Relaxed surfaces of CeAgSe2 (I41md)

Miller indices refer to the conventional cell with roughly a = 5.8 Å, c = 12.5 Å. A slab's termination, or an adsorbate's site, needn't be the most stable one. Unless it was free, the lattice is the bulk crystal's, which may come from another functional.

A (001) slab (8 Ag, 8 Ce and 16 Se atoms), relaxed in r2SCAN with the first 12 atoms held:
32
Lattice="8.2734 0 0 0 8.2729 0 0 0 28.1793" pbc="T T F"
Ce 0 -0.001 11.413
Ce 4.137 4.136 11.413
Se 6.205 2.067 11.596
Se 2.068 6.204 11.596
Ag 2.069 2.067 14.09
Ag 6.205 6.204 14.09
Se 0 -0.001 14.425
Se 4.137 4.136 14.425
Ce 6.205 2.067 14.563
Ce 2.068 6.204 14.563
Se 0 4.135 14.746
Se 4.137 8.272 14.746
Se 7.965 3.858 7.847
Se 4.421 0.303 7.851
Ce 2.047 2.083 8.345
Ce 6.155 6.217 8.352
Se 3.836 4.395 8.5
Se 0.259 7.982 8.491
Ag 6.544 1.738 8.559
Ag 1.372 5.454 9.117
Ag 4.363 0.253 10.5
Se 2.195 1.934 11.271
Se 6.058 6.353 11.277
Ag 0.878 1.204 16.427
Ag 4.984 4.741 16.917
Se 6.072 2.282 17.541
Se 2.452 5.859 17.598
Ce 4.186 0.002 17.69
Ce 0.029 4.171 17.731
Se 6.485 6.411 18.392
Ag 0.53 7.604 18.42
Se 1.836 1.693 18.663

A (110) slab (8 Ag, 8 Ce and 16 Se atoms, net moment 8 μB), relaxed in r2SCAN with the first 16 atoms held:
32
Lattice="7.5361 0 0 2.9956 6.9156 0 0 0 30.059" pbc="T T F"
Se 2.494 1.637 11.927
Ag 4.847 3.183 11.927
Se 8.028 5.272 11.927
Ce 10.508 6.9 11.927
Se 6.53 1.814 13.995
Ce 9.01 3.442 13.995
Se 3.992 5.095 13.995
Ag 6.345 6.64 13.996
Se 2.762 1.814 16.064
Ce 5.242 3.442 16.064
Se 7.76 5.095 16.064
Ag 10.113 6.64 16.063
Se 6.262 1.637 18.132
Ag 8.615 3.183 18.132
Se 4.26 5.272 18.132
Ce 6.74 6.9 18.132
Se 3.008 1.464 7.393
Se 7.573 4.743 7.681
Ce 5.098 3.326 7.931
Ag 8.373 2.227 8.435
Ag 9.296 4.595 9.638
Se 6.227 1.422 9.705
Ce 6.689 6.801 9.719
Se 4.285 5.064 9.998
Se 8.053 5.064 20.061
Ce 10.457 6.801 20.34
Se 2.459 1.422 20.354
Ag 5.527 4.595 20.421
Ag 4.605 2.227 21.624
Ce 8.866 3.326 22.128
Se 3.805 4.743 22.378
Se 6.776 1.464 22.666

A (001) slab (8 Ag, 8 Ce and 16 Se atoms), relaxed in r2SCAN with the first 16 atoms held:
32
Lattice="8.2734 0 0 0 8.2729 0 0 0 25.6858" pbc="T T F"
Ag 4.136 4.135 10.94
Ag 0 8.272 10.94
Se 6.205 2.067 11.275
Se 2.068 6.204 11.275
Ce 0 4.135 11.413
Ce 4.137 8.272 11.413
Se 2.068 2.067 11.596
Se 6.205 6.203 11.596
Ag 6.205 2.067 14.09
Ag 2.069 6.203 14.09
Se 0 4.135 14.425
Se 4.137 8.272 14.425
Ce 2.068 2.067 14.563
Ce 6.205 6.203 14.563
Se 4.137 4.135 14.746
Se 0 8.271 14.746
Se 0.117 0.13 8.085
Se 4.254 4.267 8.085
Se 4.166 0.022 8.447
Ce 6.21 2.085 8.37
Se 0.03 4.159 8.447
Ce 2.073 6.222 8.37
Ag 2.647 2.339 8.953
Ag 6.783 6.475 8.953
Ag 4.759 0.29 17.107
Ag 0.622 4.426 17.107
Se 2.106 2.067 17.475
Se 6.243 6.203 17.475
Ce 4.157 4.128 17.695
Ce 0.021 8.264 17.695
Se 6.318 2.157 18.048
Se 2.181 6.293 18.048

A (101) slab (8 Ag, 8 Ce and 16 Se atoms), relaxed in r2SCAN with the first 14 atoms held:
32
Lattice="7.5365 0 0 -2.9955 10.7828 0 0 0 25.0064" pbc="T T F"
Se 5.489 0.863 10.584
Ce -0.797 3.51 10.642
Se 0.223 6.254 10.584
Ce 1.474 8.901 10.642
Ag 2.576 5.263 11.769
Ag -2.69 10.655 11.769
Se 1.721 2.45 11.91
Se 3.991 7.841 11.91
Ag 4.074 1.459 13.096
Ag -1.192 6.851 13.096
Se 5.758 3.924 13.372
Se 0.492 9.315 13.372
Ce 0.701 2.88 14.622
Ce 2.972 8.271 14.622
Se 0.584 2.949 8.112
Se 2.855 8.34 8.112
Ag -0.113 0.454 8.823
Ag 2.158 5.846 8.823
Se 4.386 4.511 9.206
Se -0.88 9.903 9.206
Ce 2.913 1.975 9.34
Ce 5.183 7.366 9.34
Se 7.452 0.02 14.488
Se 2.186 5.412 14.488
Ag 5.616 1.111 15.977
Se 3.121 1.844 16.004
Ce 4.607 4.41 15.961
Ag 0.35 6.502 15.977
Se 5.391 7.235 16.004
Ce -0.659 9.801 15.961
Se -0.645 3.274 17.116
Se 1.626 8.665 17.116
